Relaxed surfaces of RbCaNa2Pd6B2 (P6/mmm)

Miller indices refer to the conventional cell with roughly a = 5.7 Å, c = 8.0 Å. A slab's termination, or an adsorbate's site, needn't be the most stable one. Unless it was free, the lattice is the bulk crystal's, which may come from another functional.

A (0001) slab (8 B, 4 Ca, 8 Na, 24 Pd and 4 Rb atoms), relaxed in r2SCAN:
48
Lattice="5.6541 0 0 0 9.7933 0 0 0 31.8036" pbc="T T F"
Na 0 1.659 8.283
Rb 2.827 4.897 8.299
Na 0 8.134 8.283
Pd 2.827 0 10.455
Pd 1.427 2.484 10.549
Pd 4.227 2.484 10.549
Pd 0 4.897 10.522
Pd 1.427 7.309 10.549
Pd 4.227 7.309 10.549
Ca 0 0 11.799
B 2.827 1.608 11.907
B 0 3.279 11.934
B 0 6.514 11.934
B 2.827 8.185 11.907
Ca 2.827 4.897 12.098
Pd 2.827 0 13.294
Pd 1.414 2.44 13.333
Pd 4.24 2.44 13.333
Pd 0 4.897 13.349
Pd 1.414 7.353 13.333
Pd 4.24 7.353 13.333
Rb 0 0 15.723
Na 2.827 1.63 15.905
Na 0 3.267 15.899
Na 0 6.526 15.899
Na 2.827 8.164 15.905
Rb 2.827 4.897 16.08
Pd 2.827 0 18.454
Pd 1.413 2.456 18.471
Pd 4.241 2.456 18.471
Pd 0 4.897 18.51
Pd 1.413 7.337 18.471
Pd 4.241 7.337 18.471
Ca 0 0 19.705
B 2.827 1.618 19.87
B 0 3.289 19.897
B 0 6.505 19.897
B 2.827 8.175 19.87
Ca 2.827 4.897 20.005
Pd 2.827 0 21.282
Pd 1.4 2.412 21.255
Pd 4.254 2.412 21.255
Pd 0 4.897 21.349
Pd 1.4 7.381 21.255
Pd 4.254 7.381 21.255
Rb 0 0 23.504
Na 2.827 3.238 23.521
Na 2.827 6.555 23.521

A (10-10) slab (6 B, 3 Ca, 6 Na, 18 Pd and 3 Rb atoms), relaxed in r2SCAN with the first 12 atoms held:
36
Lattice="5.6541 0 0 0 7.9518 0 0 0 28.9577" pbc="T T F"
Na 0 0 12.847
B 0 3.976 12.847
Pd 1.414 2.573 13.663
Pd 4.241 2.573 13.663
Pd 1.414 5.379 13.663
Pd 4.241 5.379 13.663
Na 2.827 0 14.479
B 2.827 3.976 14.479
Rb 0 0 16.111
Pd 2.827 2.573 16.111
Ca 0 3.976 16.111
Pd 2.827 5.379 16.111
Na 2.827 0 7.295
B 2.827 3.976 8.315
Pd 1.43 2.578 8.853
Pd 4.224 2.578 8.853
Pd 1.43 5.374 8.853
Pd 4.224 5.374 8.853
Na 0 0 9.092
B 0 3.976 9.606
Rb 2.827 0 11.035
Pd 0 2.558 11.241
Pd 0 5.394 11.241
Ca 2.827 3.976 11.256
B 2.827 3.976 17.725
Na 2.827 0 18.033
Pd 1.418 2.564 18.552
Pd 4.236 2.564 18.552
Pd 1.418 5.388 18.552
Pd 4.236 5.388 18.552
B 0 3.976 19.402
Na 0 0 19.658
Ca 2.827 3.976 20.756
Pd 0 2.612 20.957
Pd 0 5.34 20.957
Rb 2.827 0 22.012

A (10-11) slab (6 B, 3 Ca, 6 Na, 18 Pd and 3 Rb atoms), relaxed in r2SCAN with the first 15 atoms held:
36
Lattice="5.6541 0 0 2.8271 9.3385 0 0 0 27.7947" pbc="T T F"
Pd 1.414 3.296 11.506
Pd 4.241 3.296 11.506
Pd 2.827 8.962 12.12
Na 2.827 5.915 12.16
Ca 2.827 0.818 12.855
Na 5.654 5.059 13.55
Pd 5.654 2.012 13.59
Pd 4.241 7.678 14.204
Pd 7.068 7.678 14.204
B 2.827 9.301 14.245
Rb 2.827 4.203 14.94
B 5.654 8.445 15.635
Pd 1.414 0.729 15.675
Pd 4.241 0.729 15.675
Pd 5.654 6.395 16.289
Na 5.655 9.153 7.383
Pd 2.827 2.484 8.058
Ca 5.654 3.338 8.857
Na 2.827 7.76 8.907
Pd 2.827 4.7 9.56
Pd 1.41 0.924 9.977
Pd 4.244 0.924 9.976
B 2.827 2.6 10.073
Rb 5.654 6.979 10.73
B 5.654 1.661 11.455
Na 5.654 3.158 16.578
Ca 2.827 7.678 17.03
Pd 5.655 8.829 17.739
Na 2.827 2.406 18.054
Pd 4.225 5.11 18.299
Pd 7.083 5.11 18.299
B 5.654 6.733 18.385
B 2.827 6.059 19.442
Pd 4.242 7.52 19.729
Pd 7.067 7.519 19.729
Rb 5.654 1.343 20.196

A (20-21) slab (10 B, 5 Ca, 10 Na, 30 Pd and 5 Rb atoms), relaxed in r2SCAN with the first 24 atoms held:
60
Lattice="5.6541 0 0 2.8271 16.6404 0 0 0 27.2096" pbc="T T F"
Pd 5.654 3.699 11.483
Pd 4.241 12.02 11.483
Pd 7.068 12.02 11.483
Na 2.827 14.719 11.46
B 5.654 10.439 11.85
Rb 2.827 6.159 12.24
B 5.654 1.879 12.63
Pd 1.414 0.298 12.997
Pd 4.241 0.298 12.997
Pd 5.654 8.618 12.997
Na 5.654 14.239 13.02
Ca 2.827 9.959 13.41
Pd 1.414 2.979 13.823
Pd 4.241 2.979 13.823
Na 5.654 5.679 13.8
Pd 5.654 11.299 13.823
B 2.827 1.398 14.19
Rb 2.827 13.759 14.58
B 5.654 9.478 14.97
Pd 1.414 7.898 15.337
Pd 4.241 7.898 15.337
Pd 5.654 16.218 15.337
Na 2.827 5.198 15.36
Ca 5.654 0.918 15.75
Na 5.654 3.712 6.818
B 2.827 3.227 8.303
Pd 1.421 1.723 8.444
Pd 4.233 1.723 8.444
Na 2.827 7.057 8.417
Pd 2.827 10.043 8.422
Ca 5.654 11.155 8.937
Rb 5.654 15.261 8.957
Pd 1.447 4.42 9.247
Pd 4.207 4.42 9.247
Pd 2.827 12.667 9.194
B 5.654 2.824 9.553
Na 5.654 6.811 10.129
B 2.827 10.913 10.275
Pd 5.654 0.967 10.703
Pd 4.231 9.295 10.699
Pd 7.077 9.295 10.699
Ca 2.827 2.283 11.126
Pd 2.827 2.311 16.134
Pd 4.234 10.593 16.148
Pd 7.075 10.592 16.148
B 2.828 8.955 16.559
Na 5.654 13.127 16.645
Rb 5.654 4.621 17.201
B 2.827 0.476 17.292
Pd 2.827 7.144 17.624
Pd 4.217 15.545 17.618
Pd 7.091 15.545 17.618
Ca 5.654 8.654 17.896
Na 2.828 12.79 18.297
Pd 1.404 1.604 18.406
Pd 4.25 1.604 18.406
Pd 2.828 9.78 18.411
B 5.654 0.093 18.566
Na 2.827 4.077 19.387
Rb 5.654 16.145 20.608

A (30-32) slab (14 B, 7 Ca, 14 Na, 42 Pd and 7 Rb atoms), relaxed in r2SCAN with the first 30 atoms held:
84
Lattice="5.6541 0 0 0 25.7874 0 0 0 26.4695" pbc="T T F"
Pd 1.414 8.807 11.192
Pd 4.241 8.807 11.192
Pd 0 3.116 11.503
Pd 2.827 17.093 11.947
Pd 1.414 11.402 12.257
Pd 4.241 11.402 12.257
B 0 1.199 12.48
Rb 2.827 5.496 12.48
B 0 9.794 12.48
Na 2.827 14.092 12.48
Ca 0 18.39 12.48
Na 2.827 22.688 12.48
Pd 1.414 25.379 12.702
Pd 4.241 25.379 12.702
Pd 2.827 19.688 13.012
Pd 0 7.877 13.457
Pd 1.414 2.186 13.767
Pd 4.241 2.186 13.767
B 2.827 0.579 13.99
Na 0 4.877 13.99
Ca 2.827 9.175 13.99
Na 0 13.472 13.99
B 2.827 17.77 13.99
Rb 0 22.068 13.99
Pd 1.414 16.163 14.212
Pd 4.241 16.163 14.212
Pd 0 10.472 14.522
Pd 2.827 24.449 14.967
Pd 1.414 18.758 15.277
Pd 4.241 18.758 15.277
Na 0 3.542 6.855
Na 2.827 20.033 8.155
Pd 1.422 1.412 8.295
Pd 4.232 1.412 8.295
B 2.827 2.921 8.295
Rb 2.827 24.025 8.418
Pd 0 21.244 8.511
Na 2.827 6.761 8.765
Pd 2.827 9.761 9.007
Pd 1.447 4.033 9.338
Pd 4.207 4.033 9.338
B 0 2.423 9.494
Ca 0 10.839 9.638
B 0 19.568 9.603
Pd 1.41 18.045 9.777
Pd 4.244 18.045 9.777
Pd 2.827 12.301 10.04
Rb 0 14.93 10.028
Pd 0 0.479 10.477
Na 0 6.341 10.457
Na 0 23.378 10.638
Pd 1.423 20.661 10.778
Pd 4.231 20.661 10.778
B 2.827 10.447 10.936
Ca 2.827 1.726 11.013
B 2.827 19.05 11.003
Ca 0 25.778 15.424
B 0 8.547 15.476
B 0 17.089 15.532
Na 2.827 4.231 15.71
Pd 1.41 6.932 15.686
Pd 4.244 6.932 15.686
Rb 2.827 12.704 15.846
Pd 2.827 1.305 16.002
Na 2.827 21.253 15.974
Pd 0 15.197 16.425
Pd 1.422 9.529 16.761
Pd 4.232 9.529 16.761
Ca 2.827 16.665 16.824
B 2.827 7.964 16.948
B 2.827 25.163 16.991
Pd 1.387 23.575 17.161
Pd 4.267 23.575 17.161
Rb 0 3.483 17.347
Pd 0 17.758 17.449
Na 0 20.767 17.596
Pd 2.827 6.212 17.97
Na 0 11.79 18.068
Pd 1.403 0.403 18.196
Pd 4.252 0.403 18.196
Ca 0 7.429 18.22
B 0 24.675 18.206
Na 2.827 2.637 19.576
Rb 2.827 23.873 20.188

A (30-32) slab (14 B, 7 Ca, 14 Na, 42 Pd and 7 Rb atoms), relaxed in r2SCAN with the first 34 atoms held:
84
Lattice="5.6541 0 0 0 25.7874 0 0 0 26.0249" pbc="T T F"
Pd 1.414 4.046 11.28
Pd 4.241 4.046 11.28
B 0 2.438 11.503
Na 2.827 6.736 11.503
Ca 0 11.034 11.503
Na 2.827 15.332 11.503
B 0 19.63 11.503
Rb 2.827 23.928 11.503
Pd 1.414 18.022 11.725
Pd 4.241 18.022 11.725
Pd 2.827 12.332 12.035
Pd 0 0.521 12.48
Pd 1.414 20.618 12.79
Pd 4.241 20.618 12.79
Ca 2.827 1.818 13.012
Na 0 6.116 13.012
B 2.827 10.414 13.012
Rb 0 14.712 13.012
B 2.827 19.01 13.012
Na 0 23.308 13.012
Pd 1.414 8.807 13.235
Pd 4.241 8.807 13.235
Pd 0 3.116 13.545
Pd 2.827 17.093 13.99
Pd 1.414 11.402 14.3
Pd 4.241 11.402 14.3
B 0 1.199 14.522
Rb 2.827 5.496 14.522
B 0 9.794 14.522
Na 2.827 14.092 14.522
Ca 0 18.39 14.522
Na 2.827 22.688 14.522
Pd 1.414 25.379 14.745
Pd 4.241 25.379 14.745
Rb 2.827 19.905 6.431
Na 2.827 8.409 7.453
Na 2.827 25.181 7.78
Pd 2.827 2.404 8.057
Pd 1.468 22.273 8.391
Pd 4.186 22.273 8.391
B 0 20.902 8.603
Ca 0 3.485 8.669
Pd 1.405 10.639 8.809
Pd 4.25 10.639 8.809
B 0 12.148 8.836
Pd 2.827 4.962 9.07
Na 0 16.007 9.367
Pd 0 19.063 9.456
Na 0 24.648 9.454
Rb 0 7.492 9.689
Pd 1.397 13.237 9.854
Pd 4.257 13.237 9.854
B 2.827 3.072 9.978
B 2.827 11.637 10.006
Pd 1.417 1.408 10.232
Pd 4.237 1.408 10.232
Ca 2.827 20.264 10.175
Pd 0 21.598 10.622
Pd 2.827 9.689 10.99
Pd 2.827 19.736 15.035
Pd 0 7.826 15.403
Pd 1.417 2.229 15.793
Pd 4.237 2.229 15.793
Ca 2.827 9.161 15.85
B 2.827 0.565 16.047
B 2.827 17.787 16.019
Pd 1.397 16.187 16.171
Pd 4.257 16.187 16.171
Rb 0 21.932 16.336
Na 0 4.777 16.571
Pd 0 10.362 16.569
Na 0 13.418 16.658
Pd 2.827 24.463 16.954
B 0 17.277 17.189
Pd 1.405 18.786 17.216
Pd 4.25 18.786 17.216
Ca 0 0.152 17.356
B 0 8.523 17.422
Pd 1.468 7.151 17.634
Pd 4.186 7.151 17.634
Pd 2.827 1.233 17.968
Na 2.827 4.244 18.245
Na 2.827 21.015 18.572
Rb 2.827 9.519 19.594

A (10-12) slab (8 B, 4 Ca, 8 Na, 24 Pd and 4 Rb atoms), relaxed in r2SCAN:
48
Lattice="5.6541 0 0 0 12.615 0 0 0 27.3374" pbc="T T F"
Na 0 0.178 6.926
Pd 2.827 1.692 8.079
Rb 2.827 9.526 8.228
B 2.827 3.709 8.276
Pd 1.386 5.068 8.655
Pd 4.268 5.068 8.655
Ca 0 2.573 9.345
Pd 1.402 12.345 9.487
Pd 4.252 12.345 9.487
Na 0 7.712 9.782
B 2.827 1.189 10.14
Pd 2.827 3.363 10.343
Na 2.827 6.478 10.83
Pd 0 10.415 11.007
B 0 12.543 11.114
Pd 1.421 1.414 11.754
Pd 4.233 1.414 11.754
Ca 2.827 11.22 12.08
Rb 0 5.211 12.177
Pd 1.414 8.548 12.552
Pd 4.24 8.548 12.552
Na 2.827 3.765 13.192
B 0 10.032 13.157
Pd 0 12.147 13.239
Na 0 2.459 14.145
Pd 2.827 6.692 14.098
B 2.827 8.807 14.181
Pd 1.413 10.29 14.785
Pd 4.241 10.29 14.785
Rb 2.827 1.012 15.161
Ca 0 7.618 15.257
Pd 1.406 4.81 15.584
Pd 4.248 4.81 15.584
B 2.827 6.295 16.224
Pd 2.827 8.423 16.331
Na 0 12.361 16.507
Pd 0 2.86 16.995
B 0 5.034 17.197
Na 2.827 11.127 17.555
Pd 1.425 6.494 17.85
Pd 4.229 6.494 17.85
Ca 2.827 3.65 17.993
Pd 1.441 1.156 18.683
Pd 4.213 1.156 18.683
B 0 2.515 19.062
Rb 0 9.313 19.11
Pd 0 4.531 19.259
Na 2.827 6.046 20.411

A (21-30) slab (12 B, 6 Ca, 12 Na, 36 Pd and 6 Rb atoms), relaxed in r2SCAN with the first 30 atoms held:
72
Lattice="7.9518 0 0 0 14.9595 0 0 0 26.3876" pbc="T T F"
Pd 2.573 3.206 11.035
Pd 5.379 3.206 11.035
Rb 0 10.685 11.035
Ca 3.976 10.685 11.035
Na 0 7.48 11.652
B 3.976 7.48 11.652
Pd 2.573 5.877 11.96
Pd 5.379 5.877 11.96
Pd 2.573 13.357 11.96
Pd 5.379 13.357 11.96
Na 0 4.274 12.268
B 3.976 4.274 12.268
Rb 0 1.069 12.885
Ca 3.976 1.069 12.885
Pd 2.573 8.548 12.885
Pd 5.379 8.548 12.885
Na 0 12.822 13.502
B 3.976 12.822 13.502
Pd 2.573 3.74 13.811
Pd 5.379 3.74 13.811
Pd 2.573 11.22 13.811
Pd 5.379 11.22 13.811
Na 0 9.617 14.119
B 3.976 9.617 14.119
Rb 0 6.411 14.736
Ca 3.976 6.411 14.736
Pd 2.573 13.891 14.736
Pd 5.379 13.891 14.736
Na 0 3.206 15.353
B 3.976 3.206 15.353
Na 0 12.055 7.442
Na 0 8.659 8.142
B 3.976 11.688 8.277
Pd 2.612 2.761 8.377
Pd 5.339 2.761 8.377
Pd 2.58 10.173 8.44
Pd 5.372 10.173 8.44
Rb 0 5.148 8.788
B 3.976 8.671 8.793
Na 0 1.611 8.94
Pd 2.578 12.84 9.219
Pd 5.374 12.84 9.219
Ca 3.976 5.325 9.375
B 3.976 2.138 9.795
Pd 2.578 0.539 10.133
Pd 5.374 0.539 10.133
Pd 2.558 7.961 10.095
Pd 5.394 7.961 10.095
Na 0 13.853 10.231
B 3.976 13.949 10.434
Pd 2.553 1.614 15.626
Pd 5.399 1.614 15.626
Pd 2.545 9.112 15.626
Pd 5.407 9.112 15.626
B 3.976 -0.001 15.967
Na 0 0.087 16.138
Ca 3.976 11.74 16.509
Pd 2.552 4.279 16.567
Pd 5.399 4.279 16.567
Rb 0 11.761 17.101
B 3.976 8.578 17.161
Pd 2.578 6.933 17.41
Pd 5.374 6.933 17.41
B 3.976 5.441 17.498
Pd 2.606 14.483 17.464
Pd 5.346 14.483 17.464
Na 0 8.367 17.857
Ca 3.976 2.169 18.067
Na 0 5.078 18.195
Pd 2.6 9.613 18.276
Pd 5.352 9.613 18.276
Rb 0 0.77 19.578

A (21-31) slab (12 B, 6 Ca, 12 Na, 36 Pd and 6 Rb atoms), relaxed in r2SCAN with the first 27 atoms held:
72
Lattice="9.7571 0 0 1.5658 12.5175 0 0 0 27.0334" pbc="T T F"
Pd 6.12 7.836 11.555
Na 1.566 9.964 11.573
Ca 1.602 2.325 11.873
Na 3.204 7.205 12.174
Pd 8.407 9.332 12.191
Pd 8.578 3.698 12.456
Pd 4.482 9.956 12.456
B 4.806 12.084 12.474
Rb 4.842 4.446 12.774
Pd 1.107 5.194 13.092
B 6.444 9.325 13.075
Pd 6.768 11.453 13.092
Na 6.481 1.687 13.375
Pd 2.844 12.077 13.358
Ca 8.083 6.566 13.676
Pd 3.564 1.055 13.994
Na 9.685 11.445 13.976
Pd 9.397 1.68 14.259
B 9.721 3.807 14.277
Pd 5.301 7.939 14.259
Rb 1.566 8.687 14.577
B 1.602 1.048 14.877
Pd 1.926 3.176 14.895
Pd 7.587 9.435 14.895
Pd 7.759 3.8 15.16
Na 3.204 5.928 15.178
Ca 4.806 10.807 15.478
Rb 9.762 6.234 7.815
Pd 4.446 11.786 8.168
Pd 5.132 0.847 8.697
Pd 1.394 1.508 8.923
Pd 6.833 7.899 8.976
B 1.714 3.5 9.249
Na 4.774 5.741 9.214
Na 3.708 9.083 9.397
B 3.28 0.771 9.521
Pd 9.217 9.216 9.581
Pd 3.631 2.981 9.665
Na 6.606 3.096 9.845
Pd 9.495 3.599 9.857
Rb 8.361 0.131 10.051
Ca 6.526 10.687 10.17
Pd 2.003 5.114 10.466
Pd 7.767 5.738 10.648
B 8.077 7.858 10.629
Pd 3.656 11.925 10.711
Pd 4.436 0.938 11.338
B 9.701 5.148 11.294
Pd 10.068 7.217 11.276
Pd 10.093 5.269 15.813
Na 4.797 3.177 15.993
Pd 6.138 5.898 16.033
B 6.509 7.977 16.031
Pd 2.001 12.195 16.066
Rb 6.379 0.246 16.448
Pd 2.726 1.2 16.729
B 8.096 5.234 16.712
Pd 8.49 7.413 16.672
Pd 4.503 7.939 16.977
Ca 9.66 2.514 17.086
Pd 6.795 9.479 17.546
Pd 2.929 10.127 17.663
B 3.294 12.185 17.661
Pd 6.908 3.905 17.842
Na 9.69 10.201 17.819
Na 1.539 7.475 18.001
B 4.848 9.544 18.194
Pd 5.156 11.61 18.33
Pd 9.218 5.314 18.418
Rb 2.974 4.407 18.713
Ca 6.616 6.806 18.752
Na 5.147 1.477 19.379

A (11-20) slab (8 B, 4 Ca, 8 Na, 24 Pd and 4 Rb atoms), relaxed in r2SCAN with the first 20 atoms held:
48
Lattice="7.9518 0 0 0 9.7933 0 0 0 27.2083" pbc="T T F"
Pd 2.573 0 12.191
Pd 5.379 0 12.191
Na 0 1.632 12.191
B 3.976 1.632 12.191
Rb 0 4.897 12.191
Ca 3.976 4.897 12.191
Na 0 8.161 12.191
B 3.976 8.161 12.191
Pd 2.573 2.448 13.604
Pd 5.379 2.448 13.604
Pd 2.573 7.345 13.604
Pd 5.379 7.345 13.604
Rb 0 0 15.018
Ca 3.976 0 15.018
Na 0 3.264 15.018
B 3.976 3.264 15.018
Pd 2.573 4.897 15.018
Pd 5.379 4.897 15.018
Na 0 6.529 15.018
B 3.976 6.529 15.018
Pd 2.606 7.41 8.114
Pd 5.345 7.41 8.114
Na 0 6.392 8.854
Rb 0 9.744 8.864
Na 0 3.332 9.023
B 3.976 6.582 9.399
Pd 2.586 4.916 9.472
Pd 5.366 4.916 9.472
B 3.976 3.418 9.649
Ca 3.976 9.745 9.561
Pd 2.559 2.434 10.769
Pd 5.393 2.434 10.769
Pd 2.537 7.387 10.806
Pd 5.415 7.387 10.806
Pd 2.537 2.49 16.402
Pd 5.415 2.49 16.402
Pd 2.559 7.331 16.439
Pd 5.393 7.331 16.439
Ca 3.976 4.848 17.647
B 3.976 8.314 17.559
Pd 2.586 0.019 17.737
Pd 5.366 0.019 17.737
B 3.976 1.686 17.809
Na 0 8.228 18.186
Rb 0 4.848 18.344
Na 0 1.495 18.355
Pd 2.606 2.513 19.094
Pd 5.345 2.513 19.094
